Relaxed structures from a DFT study of CH2CH adsorbed on Al-terminated RuAl(100)

They can include metastable forms and reference structures, such as a clean host or a free molecule. Learned potentials proposed many of the starting structures, and made any amorphous part.

A slab (Al48C2H3Ru36), relaxed in rev-vdW-DF2 with the first 48 atoms held:
89
Lattice="10.7907 0 0 -4.1503 9.9606 0 0 0 25" pbc="T T F"
Al 0 0 6
Al 4.15 0.83 6
Al 8.3 1.66 6
Al 1.66 2.49 6
Al 5.81 3.32 6
Al -0.83 4.15 6
Al 3.32 4.98 6
Al 7.471 5.81 6
Al 0.83 6.64 6
Al 4.98 7.471 6
Al -1.66 8.3 6
Al 2.49 9.131 6
Ru 2.075 0.415 7.496
Ru 6.225 1.245 7.496
Ru -0.415 2.075 7.496
Ru 3.735 2.905 7.496
Ru 7.886 3.735 7.496
Ru 1.245 4.565 7.496
Ru 5.395 5.395 7.496
Ru -1.245 6.225 7.496
Ru 2.905 7.056 7.496
Ru 7.055 7.886 7.496
Ru 0.415 8.716 7.496
Ru 4.565 9.546 7.496
Al 0 0 8.993
Al 4.15 0.83 8.993
Al 8.3 1.66 8.993
Al 1.66 2.49 8.993
Al 5.81 3.32 8.993
Al -0.83 4.15 8.993
Al 3.32 4.98 8.993
Al 7.471 5.81 8.993
Al 0.83 6.64 8.993
Al 4.98 7.471 8.993
Al -1.66 8.3 8.993
Al 2.49 9.131 8.993
Ru 2.075 0.415 10.489
Ru 6.225 1.245 10.489
Ru -0.415 2.075 10.489
Ru 3.735 2.905 10.489
Ru 7.886 3.735 10.489
Ru 1.245 4.565 10.489
Ru 5.395 5.395 10.489
Ru -1.245 6.225 10.489
Ru 2.905 7.056 10.489
Ru 7.055 7.886 10.489
Ru 0.415 8.716 10.489
Ru 4.565 9.546 10.489
Al 4.157 0.839 11.975
Al 8.283 1.659 11.975
Al 1.663 2.496 11.963
Al 5.808 3.314 11.98
Al -0.837 4.169 11.975
Al 3.327 4.966 11.973
Al 7.476 5.818 11.982
Al 0.826 6.632 11.965
Al 5 7.473 11.976
Al -1.667 8.289 11.984
Al 2.496 9.138 11.968
Al 6.63 9.953 11.966
Ru 2.075 0.41 13.471
Ru -0.432 2.086 13.512
Ru 7.881 3.739 13.534
Ru 1.247 4.561 13.52
Ru 5.401 5.393 13.536
Ru 2.921 7.047 13.512
Ru 0.409 8.717 13.473
Ru 4.564 9.546 13.531
Ru 6.197 1.236 13.571
Ru 3.738 2.879 13.559
Ru -1.245 6.263 13.572
Ru 7.086 7.898 13.57
Al 0.02 0.021 14.78
Al 8.289 1.656 14.795
Al 1.647 2.461 14.761
Al 5.808 3.318 14.816
Al -0.83 4.171 14.789
Al 3.319 4.967 14.791
Al 7.478 5.818 14.815
Al 0.846 6.656 14.765
Al 4.997 7.478 14.793
Al 2.466 9.109 14.779
Al 4.103 0.764 14.909
Al -1.627 8.374 15.009
C -0.815 9.089 16.742
H 2.476 1.079 17.031
H -0.011 8.46 17.168
C 3.281 0.38 17.293
H 3.938 0.706 18.106

A slab (Al48C2H3Ru36), relaxed in rev-vdW-DF2 with the first 48 atoms held:
89
Lattice="10.7907 0 0 -4.1503 9.9606 0 0 0 25" pbc="T T F"
Al 0 0 6
Al 4.15 0.83 6
Al 8.3 1.66 6
Al 1.66 2.49 6
Al 5.81 3.32 6
Al -0.83 4.15 6
Al 3.32 4.98 6
Al 7.471 5.81 6
Al 0.83 6.64 6
Al 4.98 7.471 6
Al -1.66 8.3 6
Al 2.49 9.131 6
Ru 2.075 0.415 7.496
Ru 6.225 1.245 7.496
Ru -0.415 2.075 7.496
Ru 3.735 2.905 7.496
Ru 7.886 3.735 7.496
Ru 1.245 4.565 7.496
Ru 5.395 5.395 7.496
Ru -1.245 6.225 7.496
Ru 2.905 7.056 7.496
Ru 7.055 7.886 7.496
Ru 0.415 8.716 7.496
Ru 4.565 9.546 7.496
Al 0 0 8.993
Al 4.15 0.83 8.993
Al 8.3 1.66 8.993
Al 1.66 2.49 8.993
Al 5.81 3.32 8.993
Al -0.83 4.15 8.993
Al 3.32 4.98 8.993
Al 7.471 5.81 8.993
Al 0.83 6.64 8.993
Al 4.98 7.471 8.993
Al -1.66 8.3 8.993
Al 2.49 9.131 8.993
Ru 2.075 0.415 10.489
Ru 6.225 1.245 10.489
Ru -0.415 2.075 10.489
Ru 3.735 2.905 10.489
Ru 7.886 3.735 10.489
Ru 1.245 4.565 10.489
Ru 5.395 5.395 10.489
Ru -1.245 6.225 10.489
Ru 2.905 7.056 10.489
Ru 7.055 7.886 10.489
Ru 0.415 8.716 10.489
Ru 4.565 9.546 10.489
Al 4.15 0.831 11.966
Al 8.301 1.669 11.972
Al 1.66 2.492 11.968
Al 5.812 3.324 11.971
Al -0.828 4.149 11.972
Al 3.327 4.983 11.973
Al 7.47 5.811 11.989
Al 0.822 6.637 11.973
Al 4.981 7.473 11.973
Al -1.665 8.297 11.972
Al 2.491 9.13 11.967
Al 6.641 9.949 11.974
Ru 2.077 0.416 13.525
Ru 6.223 1.245 13.524
Ru -0.41 2.068 13.53
Ru 3.736 2.904 13.528
Ru 7.883 3.759 13.535
Ru 1.252 4.565 13.534
Ru 5.417 5.403 13.53
Ru -1.267 6.22 13.53
Ru 2.896 7.057 13.529
Ru 7.058 7.858 13.545
Ru 0.415 8.718 13.523
Ru 4.561 9.553 13.53
Al 4.151 0.83 14.796
Al 8.296 1.686 14.785
Al 1.661 2.489 14.798
Al 5.816 3.329 14.788
Al -0.833 4.152 14.79
Al 3.347 4.988 14.788
Al 0.803 6.636 14.788
Al 4.98 7.467 14.791
Al -1.663 8.292 14.789
Al 2.489 9.132 14.796
Al 6.646 9.936 14.788
Al 7.473 5.796 15.078
C 7.484 5.721 17.075
H 7.909 3.653 17.394
H 7.291 6.652 17.637
C 7.705 4.638 17.84
H 7.7 4.657 18.936

A slab (Al48C2H3Ru36), relaxed in rev-vdW-DF2 with the first 48 atoms held:
89
Lattice="10.7907 0 0 -4.1503 9.9606 0 0 0 25" pbc="T T F"
Al 0 0 6
Al 4.15 0.83 6
Al 8.3 1.66 6
Al 1.66 2.49 6
Al 5.81 3.32 6
Al -0.83 4.15 6
Al 3.32 4.98 6
Al 7.471 5.81 6
Al 0.83 6.64 6
Al 4.98 7.471 6
Al -1.66 8.3 6
Al 2.49 9.131 6
Ru 2.075 0.415 7.496
Ru 6.225 1.245 7.496
Ru -0.415 2.075 7.496
Ru 3.735 2.905 7.496
Ru 7.886 3.735 7.496
Ru 1.245 4.565 7.496
Ru 5.395 5.395 7.496
Ru -1.245 6.225 7.496
Ru 2.905 7.056 7.496
Ru 7.055 7.886 7.496
Ru 0.415 8.716 7.496
Ru 4.565 9.546 7.496
Al 0 0 8.993
Al 4.15 0.83 8.993
Al 8.3 1.66 8.993
Al 1.66 2.49 8.993
Al 5.81 3.32 8.993
Al -0.83 4.15 8.993
Al 3.32 4.98 8.993
Al 7.471 5.81 8.993
Al 0.83 6.64 8.993
Al 4.98 7.471 8.993
Al -1.66 8.3 8.993
Al 2.49 9.131 8.993
Ru 2.075 0.415 10.489
Ru 6.225 1.245 10.489
Ru -0.415 2.075 10.489
Ru 3.735 2.905 10.489
Ru 7.886 3.735 10.489
Ru 1.245 4.565 10.489
Ru 5.395 5.395 10.489
Ru -1.245 6.225 10.489
Ru 2.905 7.056 10.489
Ru 7.055 7.886 10.489
Ru 0.415 8.716 10.489
Ru 4.565 9.546 10.489
Al 4.149 0.829 11.973
Al 8.298 1.657 11.971
Al 1.662 2.489 11.967
Al 5.81 3.312 11.974
Al -0.831 4.15 11.966
Al 3.321 4.989 11.972
Al 7.468 5.81 11.968
Al 0.831 6.646 11.971
Al 4.982 7.47 11.972
Al -1.649 8.304 11.974
Al 2.489 9.13 11.989
Al 6.632 9.957 11.972
Ru 2.067 0.416 13.53
Ru 6.227 1.222 13.531
Ru -0.415 2.077 13.523
Ru 3.73 2.912 13.53
Ru 7.887 3.735 13.527
Ru 1.243 4.564 13.523
Ru 5.398 5.389 13.534
Ru -1.245 6.223 13.524
Ru 2.902 7.077 13.529
Ru 7.064 7.884 13.53
Ru 0.441 8.723 13.545
Ru 4.542 9.539 13.535
Al 4.153 0.831 14.792
Al 8.295 1.652 14.788
Al 1.658 2.491 14.796
Al 5.814 3.293 14.788
Al -0.83 4.15 14.795
Al 3.313 5.007 14.788
Al 7.472 5.81 14.798
Al 0.837 6.646 14.788
Al 4.976 7.473 14.79
Al -1.635 8.305 14.788
Al 6.615 9.955 14.785
Al 2.504 9.131 15.078
C 2.581 9.122 17.075
H 4.615 9.688 17.396
H 1.667 8.854 17.635
C 3.648 9.408 17.84
H 3.633 9.385 18.936

A slab (Al48C2H3Ru36), relaxed in rev-vdW-DF2 with the first 48 atoms held:
89
Lattice="10.7907 0 0 -4.1503 9.9606 0 0 0 25" pbc="T T F"
Al 0 0 6
Al 4.15 0.83 6
Al 8.3 1.66 6
Al 1.66 2.49 6
Al 5.81 3.32 6
Al -0.83 4.15 6
Al 3.32 4.98 6
Al 7.471 5.81 6
Al 0.83 6.64 6
Al 4.98 7.471 6
Al -1.66 8.3 6
Al 2.49 9.131 6
Ru 2.075 0.415 7.496
Ru 6.225 1.245 7.496
Ru -0.415 2.075 7.496
Ru 3.735 2.905 7.496
Ru 7.886 3.735 7.496
Ru 1.245 4.565 7.496
Ru 5.395 5.395 7.496
Ru -1.245 6.225 7.496
Ru 2.905 7.056 7.496
Ru 7.055 7.886 7.496
Ru 0.415 8.716 7.496
Ru 4.565 9.546 7.496
Al 0 0 8.993
Al 4.15 0.83 8.993
Al 8.3 1.66 8.993
Al 1.66 2.49 8.993
Al 5.81 3.32 8.993
Al -0.83 4.15 8.993
Al 3.32 4.98 8.993
Al 7.471 5.81 8.993
Al 0.83 6.64 8.993
Al 4.98 7.471 8.993
Al -1.66 8.3 8.993
Al 2.49 9.131 8.993
Ru 2.075 0.415 10.489
Ru 6.225 1.245 10.489
Ru -0.415 2.075 10.489
Ru 3.735 2.905 10.489
Ru 7.886 3.735 10.489
Ru 1.245 4.565 10.489
Ru 5.395 5.395 10.489
Ru -1.245 6.225 10.489
Ru 2.905 7.056 10.489
Ru 7.055 7.886 10.489
Ru 0.415 8.716 10.489
Ru 4.565 9.546 10.489
Al 4.152 0.821 11.968
Al 8.299 1.664 11.967
Al 1.659 2.487 11.964
Al 5.815 3.315 11.961
Al -0.831 4.16 11.97
Al 3.312 4.985 11.963
Al 7.476 5.818 11.99
Al 0.838 6.645 11.976
Al 4.987 7.479 11.976
Al -1.676 8.299 11.998
Al 2.479 9.124 11.976
Al 6.642 9.941 11.973
Ru 2.076 0.403 13.522
Ru 6.223 1.249 13.523
Ru -0.417 2.091 13.507
Ru 3.734 2.903 13.504
Ru 7.885 3.738 13.535
Ru 1.257 4.561 13.532
Ru 5.393 5.395 13.474
Ru -1.25 6.245 13.518
Ru 2.915 7.058 13.545
Ru 0.396 8.712 13.547
Ru 4.558 9.546 13.537
Ru 7.044 7.86 13.571
Al -0.004 0.025 14.759
Al 4.143 0.834 14.789
Al 8.302 1.662 14.787
Al 1.666 2.47 14.783
Al 5.8 3.342 14.779
Al -0.829 4.181 14.782
Al 3.353 4.981 14.788
Al 0.816 6.636 14.791
Al 4.998 7.472 14.836
Al 2.475 9.134 14.794
Al 7.487 5.745 14.918
Al -1.64 8.312 15.018
C 6.988 7.34 15.951
H 6.028 7.175 16.551
C -2.765 8.183 16.69
H -3.097 9.22 16.943
H -2.438 7.718 17.635
